Relaxed structures: Rh(111) on WO3(001) (monoclinic tungsten trioxide structure)

The metal film is strained to fit the substrate, and the learned potential PET-MAD placed it. DFT then relaxed the substrate's upper half and the film's two nearest planes, with the rest of the film rigid.

The substrate's slab alone (96 O and 32 W atoms), relaxed in r2SCAN+rVV10:
128
Lattice="7.2767 0 0 0 14.8647 0 0 0 35.2773" pbc="T T F"
O 5.544 0.292 5.5
O 2.495 3.862 5.516
O 5.544 7.724 5.5
O 2.495 11.294 5.516
O 0.443 0.199 7.166
W 5.81 0.164 7.158
O 0.349 3.53 7.195
W 2.249 3.606 7.164
O 0.443 7.631 7.166
W 5.81 7.596 7.158
O 0.349 10.962 7.195
W 2.249 11.039 7.164
O 2.436 1.771 7.266
O 6.014 5.604 7.262
O 2.436 9.203 7.266
O 6.014 13.036 7.262
O 5.695 1.956 7.661
O 1.993 5.554 7.687
O 4.001 7.247 7.718
O 5.695 9.389 7.661
O 1.993 12.986 7.687
O 4.001 14.679 7.718
O 4.058 3.915 7.767
O 4.058 11.347 7.767
W 5.916 3.893 7.898
W 2.147 7.356 7.901
W 5.916 11.325 7.898
W 2.147 14.789 7.901
O 1.942 3.378 9.484
O 6.154 7.291 9.467
O 1.942 10.81 9.484
O 6.154 14.724 9.467
O 1.895 0.189 9.588
O 6.216 4.09 9.584
O 1.895 7.621 9.588
O 6.216 11.522 9.584
W 5.929 0.155 11.164
O 4.07 0.284 11.188
O 6.212 1.935 11.239
W 2.243 3.537 11.184
O 4.108 3.466 11.165
O 2.493 5.518 11.187
W 5.929 7.587 11.164
O 4.07 7.716 11.188
O 6.212 9.367 11.239
O 4.108 10.898 11.165
W 2.243 10.969 11.184
O 2.493 12.951 11.187
O 2.046 1.812 11.741
O 5.605 5.664 11.728
W 2.287 7.246 11.736
O 2.046 9.245 11.741
O 5.605 13.096 11.728
W 2.287 14.679 11.736
W 5.888 3.876 11.767
O 0.48 4.001 11.773
O 0.415 7.172 11.783
W 5.888 11.308 11.767
O 0.48 11.433 11.773
O 0.415 14.605 11.783
O 5.633 3.509 13.427
O 2.609 7.055 13.41
O 5.633 10.941 13.427
O 2.609 14.488 13.41
O 5.634 0.377 13.523
O 2.61 3.924 13.506
O 5.634 7.81 13.523
O 2.61 11.356 13.506
W 5.958 0.188 15.197
O 0.552 0.26 15.15
O 2.639 1.768 15.204
O 0.488 3.431 15.16
W 2.36 3.556 15.167
O 6.197 5.62 15.189
W 5.958 7.62 15.197
O 0.552 7.692 15.15
O 2.639 9.2 15.204
O 0.488 10.864 15.16
W 2.36 10.988 15.167
O 6.197 13.052 15.189
O 5.752 1.914 15.747
W 6.005 3.897 15.747
O 2.032 5.497 15.695
O 4.174 7.148 15.744
O 5.752 9.347 15.747
W 6.005 11.329 15.747
O 2.032 12.929 15.695
O 4.174 14.581 15.744
O 4.136 3.966 15.768
W 2.316 7.276 15.769
O 4.136 11.398 15.768
W 2.316 14.708 15.769
O 2.029 3.341 17.348
O 6.351 7.241 17.345
O 2.029 10.774 17.348
O 6.351 14.673 17.345
O 6.305 4.06 17.448
O 6.305 11.492 17.448
O 2.091 0.141 17.466
O 2.091 7.573 17.466
W 6.101 0.081 19.031
W 2.331 3.537 19.035
W 6.101 7.514 19.031
W 2.331 10.969 19.035
O 4.246 0.188 19.218
O 6.256 1.882 19.237
O 4.19 3.521 19.162
O 4.246 7.621 19.218
O 6.256 9.314 19.237
O 4.19 10.953 19.162
O 2.552 5.477 19.276
O 2.552 12.909 19.276
O 2.234 1.829 19.67
O 0.621 3.906 19.738
O 5.811 5.665 19.672
O 2.234 9.262 19.67
O 0.621 11.338 19.738
O 5.811 13.097 19.672
W 5.997 3.833 19.767
O 0.527 7.236 19.767
W 2.439 7.266 19.776
W 5.997 11.265 19.767
O 0.527 14.668 19.767
W 2.439 14.698 19.776
O 5.75 3.564 21.413
O 2.704 7.142 21.435
O 5.75 10.996 21.413
O 2.704 14.575 21.435

The strained film alone (68 Rh atoms), relaxed in r2SCAN+rVV10:
68
Lattice="7.2767 0 0 0 14.8647 0 0 0 35.2773" pbc="T T F"
Rh 2.851 0.646 23.753
Rh 5.419 1.52 23.753
Rh 0.711 2.395 23.753
Rh 3.279 3.269 23.753
Rh 5.847 4.143 23.753
Rh 1.139 5.018 23.753
Rh 3.707 5.892 23.753
Rh 6.275 6.767 23.753
Rh 1.567 7.641 23.753
Rh 4.135 8.515 23.753
Rh 6.703 9.39 23.753
Rh 1.995 10.264 23.753
Rh 4.563 11.139 23.753
Rh 7.131 12.013 23.753
Rh 2.423 12.887 23.753
Rh 4.991 13.762 23.753
Rh 0.283 14.636 23.753
Rh 4.392 0.344 25.894
Rh 6.96 1.219 25.894
Rh 2.252 2.093 25.894
Rh 4.82 2.967 25.894
Rh 0.112 3.842 25.894
Rh 2.68 4.716 25.894
Rh 5.248 5.591 25.894
Rh 0.54 6.465 25.894
Rh 3.108 7.339 25.894
Rh 5.676 8.214 25.894
Rh 0.968 9.088 25.894
Rh 3.536 9.963 25.894
Rh 6.104 10.837 25.894
Rh 1.396 11.711 25.894
Rh 3.964 12.586 25.894
Rh 6.532 13.46 25.894
Rh 1.824 14.335 25.894
Rh 5.937 0.041 28.018
Rh 1.228 0.915 28.018
Rh 3.796 1.789 28.018
Rh 6.365 2.664 28.018
Rh 1.656 3.538 28.018
Rh 4.225 4.413 28.018
Rh 6.793 5.287 28.018
Rh 2.084 6.162 28.018
Rh 4.653 7.036 28.018
Rh 7.221 7.91 28.018
Rh 2.512 8.785 28.018
Rh 5.081 9.659 28.018
Rh 0.372 10.534 28.018
Rh 2.94 11.408 28.018
Rh 5.509 12.282 28.018
Rh 0.8 13.157 28.018
Rh 3.369 14.031 28.018
Rh 2.798 0.624 30.205
Rh 5.366 1.498 30.205
Rh 0.657 2.372 30.205
Rh 3.226 3.247 30.205
Rh 5.794 4.121 30.205
Rh 1.086 4.996 30.205
Rh 3.654 5.87 30.205
Rh 6.222 6.744 30.205
Rh 1.514 7.619 30.205
Rh 4.082 8.493 30.205
Rh 6.65 9.368 30.205
Rh 1.942 10.242 30.205
Rh 4.51 11.116 30.205
Rh 7.078 11.991 30.205
Rh 2.37 12.865 30.205
Rh 4.938 13.74 30.205
Rh 0.229 14.614 30.205
